Relaxed crystal structures

Rb3CrF7 (P4/mbm), relaxed in r2SCAN+U:
{"group": "P4/mbm", "cell": {"a": 8.054, "c": 5.835}, "sites": [["Rb", "2a", 0, 0, 0], ["Rb", "4h", 0.1909, 0.6909, 0.5], ["Cr", "2d", 0, 0.5, 0], ["F", "2b", 0, 0, 0.5], ["F", "4g", 0.1632, 0.6632, 0], ["F", "8k", 0.3891, 0.8891, 0.2221]]}

RbCrHfF7 (Cmcm), relaxed in r2SCAN+U:
{"group": "Cmcm", "cell": {"a": 6.599, "b": 11.45, "c": 8.033}, "sites": [["Rb", "4a", 0, 0, 0], ["Cr", "4c", 0, 0.3104, 0.25], ["Hf", "4c", 0, 0.6856, 0.25], ["F", "4c", 0, 0.5099, 0.25], ["F", "8g", 0.2019, 0.1373, 0.25], ["F", "8g", 0.3144, 0.3371, 0.25], ["F", "8f", 0, 0.3045, 0.4982]]}

RbCrHfF7 (C2/m), relaxed in r2SCAN+U:
{"group": "C2/m", "cell": {"a": 11.416, "b": 6.537, "c": 8.027, "beta": 89.89}, "sites": [["Rb", "2a", 0, 0, 0], ["Rb", "2c", 0, 0, 0.5], ["Cr", "4i", 0.3151, 0, 0.246], ["Hf", "4i", 0.6819, 0, 0.2578], ["F", "4i", 0.5108, 0, 0.316], ["F", "8j", 0.132, 0.2034, 0.2386], ["F", "8j", 0.3347, 0.3109, 0.2449], ["F", "4i", 0.2845, 0, 0.4941], ["F", "4i", 0.3264, 0, -0.0038]]}

Rb2CrF4 (Cmce), relaxed in r2SCAN+U:
{"group": "Cmce", "cell": {"a": 13.363, "b": 6.145, "c": 6.146}, "sites": [["Rb", "8d", 0.3572, 0, 0], ["Cr", "4a", 0, 0, 0], ["F", "8d", 0.15, 0, 0], ["F", "8f", 0, 0.2275, 0.2275]]}

RbCrHfF7 (Cmc21), relaxed in r2SCAN+U:
{"group": "Cmc2_1", "cell": {"a": 6.521, "b": 11.382, "c": 8.026}, "sites": [["Rb", "4a", 0, -0.0078, 0], ["Cr", "4a", 0, 0.316, 0.2786], ["Hf", "4a", 0, 0.6781, 0.2784], ["F", "4a", 0, 0.5092, 0.3611], ["F", "8b", 0.2135, 0.1219, 0.2345], ["F", "8b", 0.3068, 0.33, 0.2839], ["F", "4a", 0, 0.2876, 0.5272], ["F", "4a", 0, 0.2963, 0.0289]]}
